Relaxed structures from a DFT study of AlH3Br adsorbed on Mo(110)

They can include metastable forms and reference structures, such as a clean host or a free molecule. Learned potentials proposed many of the starting structures, and made any amorphous part.

A slab (AlBrH3Mo64), relaxed in rev-vdW-DF2 with the first 32 atoms held:
69
Lattice="10.9074 0 0 -3.6358 10.2836 0 0 0 25" pbc="T T F"
Mo 0 0 6
Mo 2.727 0 6
Mo 5.454 0 6
Mo 8.181 0 6
Mo -0.909 2.571 6
Mo 1.818 2.571 6
Mo 4.545 2.571 6
Mo 7.272 2.571 6
Mo -1.818 5.142 6
Mo 0.909 5.142 6
Mo 3.636 5.142 6
Mo 6.363 5.142 6
Mo -2.727 7.713 6
Mo 0 7.713 6
Mo 2.727 7.713 6
Mo 5.454 7.713 6
Mo 0.909 1.285 8.226
Mo 3.636 1.285 8.226
Mo 6.363 1.285 8.226
Mo 9.089 1.285 8.226
Mo 0 3.856 8.226
Mo 2.727 3.856 8.226
Mo 5.454 3.856 8.226
Mo 8.181 3.856 8.226
Mo -0.909 6.427 8.226
Mo 1.818 6.427 8.226
Mo 4.545 6.427 8.226
Mo 7.272 6.427 8.226
Mo -1.818 8.998 8.226
Mo 0.909 8.998 8.226
Mo 3.636 8.998 8.226
Mo 6.363 8.998 8.226
Mo -0.888 2.603 10.435
Mo 2.704 7.683 10.435
Mo 4.547 10.282 10.444
Mo 2.726 0.001 10.457
Mo 10.903 0.009 10.468
Mo 1.828 2.567 10.467
Mo 4.562 2.559 10.474
Mo 7.279 2.563 10.472
Mo 0.909 5.142 10.472
Mo 3.643 5.134 10.467
Mo 6.362 5.142 10.457
Mo 9.082 5.147 10.467
Mo -0.008 7.718 10.467
Mo 5.444 7.714 10.468
Mo 8.163 7.725 10.475
Mo 1.827 10.279 10.472
Mo 0.947 1.289 12.598
Mo 3.638 1.276 12.606
Mo 9.13 1.35 12.579
Mo 0.011 3.872 12.589
Mo 2.726 3.857 12.603
Mo 5.463 3.857 12.606
Mo 8.176 3.9 12.6
Mo -0.912 6.429 12.603
Mo 1.807 6.412 12.589
Mo 4.554 6.39 12.598
Mo 7.266 6.425 12.617
Mo 3.588 8.938 12.579
Mo -1.818 9.005 12.617
Mo 0.866 8.988 12.6
Mo 6.335 1.305 12.72
Mo 6.407 8.966 12.719
H 9.291 1.393 14.414
H 3.601 8.772 14.414
H 6.146 9.151 14.609
Al 4.679 10.188 14.566
Br 6.489 1.195 15.536

A slab (AlBrH3Mo64), relaxed in rev-vdW-DF2 with the first 32 atoms held:
69
Lattice="10.9074 0 0 -3.6358 10.2836 0 0 0 25" pbc="T T F"
Mo 0 0 6
Mo 2.727 0 6
Mo 5.454 0 6
Mo 8.181 0 6
Mo -0.909 2.571 6
Mo 1.818 2.571 6
Mo 4.545 2.571 6
Mo 7.272 2.571 6
Mo -1.818 5.142 6
Mo 0.909 5.142 6
Mo 3.636 5.142 6
Mo 6.363 5.142 6
Mo -2.727 7.713 6
Mo 0 7.713 6
Mo 2.727 7.713 6
Mo 5.454 7.713 6
Mo 0.909 1.285 8.226
Mo 3.636 1.285 8.226
Mo 6.363 1.285 8.226
Mo 9.089 1.285 8.226
Mo 0 3.856 8.226
Mo 2.727 3.856 8.226
Mo 5.454 3.856 8.226
Mo 8.181 3.856 8.226
Mo -0.909 6.427 8.226
Mo 1.818 6.427 8.226
Mo 4.545 6.427 8.226
Mo 7.272 6.427 8.226
Mo -1.818 8.998 8.226
Mo 0.909 8.998 8.226
Mo 3.636 8.998 8.226
Mo 6.363 8.998 8.226
Mo 8.178 0.002 10.444
Mo -0.89 2.583 10.444
Mo 4.545 2.571 10.447
Mo 2.722 7.691 10.445
Mo 2.727 0 10.456
Mo 1.82 2.568 10.454
Mo 7.28 2.569 10.486
Mo 0.909 5.142 10.473
Mo 3.64 5.141 10.454
Mo 6.362 5.142 10.457
Mo 9.084 5.144 10.474
Mo -0.004 7.717 10.473
Mo 5.459 7.712 10.46
Mo 8.174 7.717 10.461
Mo -3.633 10.279 10.46
Mo 1.822 10.277 10.486
Mo 0.937 1.283 12.602
Mo 3.584 1.288 12.62
Mo 9.201 1.327 12.644
Mo 0.01 3.867 12.591
Mo 2.726 3.857 12.597
Mo 5.434 3.905 12.62
Mo 8.179 3.887 12.605
Mo -0.911 6.428 12.607
Mo 1.811 6.415 12.591
Mo 4.557 6.402 12.602
Mo 7.272 6.432 12.616
Mo 3.635 8.879 12.644
Mo -1.822 8.996 12.616
Mo 0.879 8.989 12.604
Mo 6.161 1.427 12.684
Mo 6.42 8.959 12.652
H 7.632 0.388 13.072
H 8.932 1.702 14.407
H 3.221 9.002 14.417
Al 8.175 0.01 14.745
Br 6.244 1.367 15.47

A slab (AlBrH3Mo64), relaxed in rev-vdW-DF2 with the first 32 atoms held:
69
Lattice="10.9074 0 0 -3.6358 10.2836 0 0 0 25" pbc="T T F"
Mo 0 0 6
Mo 2.727 0 6
Mo 5.454 0 6
Mo 8.181 0 6
Mo -0.909 2.571 6
Mo 1.818 2.571 6
Mo 4.545 2.571 6
Mo 7.272 2.571 6
Mo -1.818 5.142 6
Mo 0.909 5.142 6
Mo 3.636 5.142 6
Mo 6.363 5.142 6
Mo -2.727 7.713 6
Mo 0 7.713 6
Mo 2.727 7.713 6
Mo 5.454 7.713 6
Mo 0.909 1.285 8.226
Mo 3.636 1.285 8.226
Mo 6.363 1.285 8.226
Mo 9.089 1.285 8.226
Mo 0 3.856 8.226
Mo 2.727 3.856 8.226
Mo 5.454 3.856 8.226
Mo 8.181 3.856 8.226
Mo -0.909 6.427 8.226
Mo 1.818 6.427 8.226
Mo 4.545 6.427 8.226
Mo 7.272 6.427 8.226
Mo -1.818 8.998 8.226
Mo 0.909 8.998 8.226
Mo 3.636 8.998 8.226
Mo 6.363 8.998 8.226
Mo 2.723 0.004 10.439
Mo 4.559 2.58 10.442
Mo 6.359 5.144 10.449
Mo 8.168 7.7 10.434
Mo 8.18 0 10.474
Mo 10.896 0.005 10.459
Mo -0.887 2.572 10.451
Mo 1.815 2.574 10.462
Mo 7.287 2.561 10.479
Mo -1.815 5.138 10.464
Mo 0.91 5.136 10.459
Mo 3.632 5.145 10.462
Mo 0.002 7.711 10.464
Mo 2.718 7.701 10.456
Mo 5.446 7.715 10.468
Mo 1.835 10.279 10.483
Mo 3.646 1.318 12.623
Mo 9.138 1.258 12.628
Mo 0.004 3.866 12.605
Mo 2.686 3.893 12.608
Mo 5.447 3.873 12.61
Mo 8.187 3.87 12.589
Mo -0.899 6.428 12.612
Mo 1.826 6.423 12.624
Mo 4.579 6.408 12.612
Mo 7.277 6.422 12.596
Mo -1.838 8.976 12.587
Mo 0.842 9.003 12.648
Mo 6.418 8.963 12.622
Mo 0.913 1.276 12.662
Mo 6.328 1.322 12.655
Mo 3.674 8.969 12.655
H 5.021 2.24 13.748
H 2.177 8.072 13.707
Br 7.71 0.382 14.725
Al -0.964 10.281 14.691
H -0.914 10.275 16.286

A slab (AlBrH3Mo64), relaxed in rev-vdW-DF2 with the first 32 atoms held:
69
Lattice="10.9074 0 0 -3.6358 10.2836 0 0 0 25" pbc="T T F"
Mo 0 0 6
Mo 2.727 0 6
Mo 5.454 0 6
Mo 8.181 0 6
Mo -0.909 2.571 6
Mo 1.818 2.571 6
Mo 4.545 2.571 6
Mo 7.272 2.571 6
Mo -1.818 5.142 6
Mo 0.909 5.142 6
Mo 3.636 5.142 6
Mo 6.363 5.142 6
Mo -2.727 7.713 6
Mo 0 7.713 6
Mo 2.727 7.713 6
Mo 5.454 7.713 6
Mo 0.909 1.285 8.226
Mo 3.636 1.285 8.226
Mo 6.363 1.285 8.226
Mo 9.089 1.285 8.226
Mo 0 3.856 8.226
Mo 2.727 3.856 8.226
Mo 5.454 3.856 8.226
Mo 8.181 3.856 8.226
Mo -0.909 6.427 8.226
Mo 1.818 6.427 8.226
Mo 4.545 6.427 8.226
Mo 7.272 6.427 8.226
Mo -1.818 8.998 8.226
Mo 0.909 8.998 8.226
Mo 3.636 8.998 8.226
Mo 6.363 8.998 8.226
Mo 8.185 0.021 10.443
Mo 1.81 2.553 10.444
Mo 4.536 2.572 10.454
Mo 7.267 2.577 10.461
Mo 9.995 2.578 10.469
Mo -1.815 5.142 10.458
Mo 0.91 5.128 10.466
Mo 6.363 5.148 10.47
Mo 3.638 5.152 10.478
Mo 0.004 7.71 10.457
Mo 2.729 7.71 10.476
Mo 5.45 7.727 10.465
Mo 8.178 7.71 10.456
Mo -3.632 10.282 10.469
Mo -0.903 10.267 10.453
Mo 1.825 10.282 10.453
Mo 3.657 1.248 12.593
Mo 0.891 1.287 12.583
Mo 6.384 1.28 12.598
Mo 9.096 1.285 12.604
Mo -0.019 3.861 12.615
Mo 8.191 3.857 12.613
Mo -0.913 6.436 12.605
Mo 7.28 6.42 12.614
Mo 1.765 6.486 12.62
Mo -1.809 8.993 12.603
Mo 0.861 9.04 12.618
Mo 3.616 9.037 12.612
Mo 6.38 9.005 12.589
Mo 2.693 3.837 12.671
Mo 5.5 3.853 12.655
Mo 4.619 6.427 12.659
H 3.998 2.892 13.738
H 2.172 4.351 14.359
Al 3.924 4.779 14.784
Br 3.266 7.506 14.792
H 4.008 4.663 16.362

A slab (AlBrH3Mo64), relaxed in rev-vdW-DF2 with the first 32 atoms held:
69
Lattice="10.9074 0 0 -3.6358 10.2836 0 0 0 25" pbc="T T F"
Mo 0 0 6
Mo 2.727 0 6
Mo 5.454 0 6
Mo 8.181 0 6
Mo -0.909 2.571 6
Mo 1.818 2.571 6
Mo 4.545 2.571 6
Mo 7.272 2.571 6
Mo -1.818 5.142 6
Mo 0.909 5.142 6
Mo 3.636 5.142 6
Mo 6.363 5.142 6
Mo -2.727 7.713 6
Mo 0 7.713 6
Mo 2.727 7.713 6
Mo 5.454 7.713 6
Mo 0.909 1.285 8.226
Mo 3.636 1.285 8.226
Mo 6.363 1.285 8.226
Mo 9.089 1.285 8.226
Mo 0 3.856 8.226
Mo 2.727 3.856 8.226
Mo 5.454 3.856 8.226
Mo 8.181 3.856 8.226
Mo -0.909 6.427 8.226
Mo 1.818 6.427 8.226
Mo 4.545 6.427 8.226
Mo 7.272 6.427 8.226
Mo -1.818 8.998 8.226
Mo 0.909 8.998 8.226
Mo 3.636 8.998 8.226
Mo 6.363 8.998 8.226
Mo 3.636 5.14 10.446
Mo -1.82 5.157 10.448
Mo -0.009 7.695 10.439
Mo -3.636 10.282 10.446
Mo 5.445 0.005 10.456
Mo 8.168 0.008 10.488
Mo 1.823 2.565 10.459
Mo 4.548 2.568 10.466
Mo 7.283 2.58 10.47
Mo 9.993 2.575 10.478
Mo 0.91 5.132 10.46
Mo 6.37 5.153 10.456
Mo 2.728 7.708 10.46
Mo 5.451 7.718 10.46
Mo 8.177 7.716 10.459
Mo -0.914 10.278 10.462
Mo 9.195 1.214 12.641
Mo 0.921 1.296 12.611
Mo 0.016 3.872 12.586
Mo 2.712 3.869 12.614
Mo 5.376 3.934 12.6
Mo 8.144 3.888 12.63
Mo -0.923 6.448 12.583
Mo 1.845 6.406 12.615
Mo 4.549 6.43 12.611
Mo 7.277 6.396 12.612
Mo -1.829 9.024 12.607
Mo 0.869 8.958 12.607
Mo 3.642 8.986 12.643
Mo 6.354 8.99 12.61
Mo 3.626 1.295 12.669
Mo 6.394 1.34 12.698
H 5.028 2.26 13.725
H 2.072 8.104 13.798
Br 8.009 2.237 14.728
Al 1.617 10.248 14.689
H 1.819 10.273 16.267
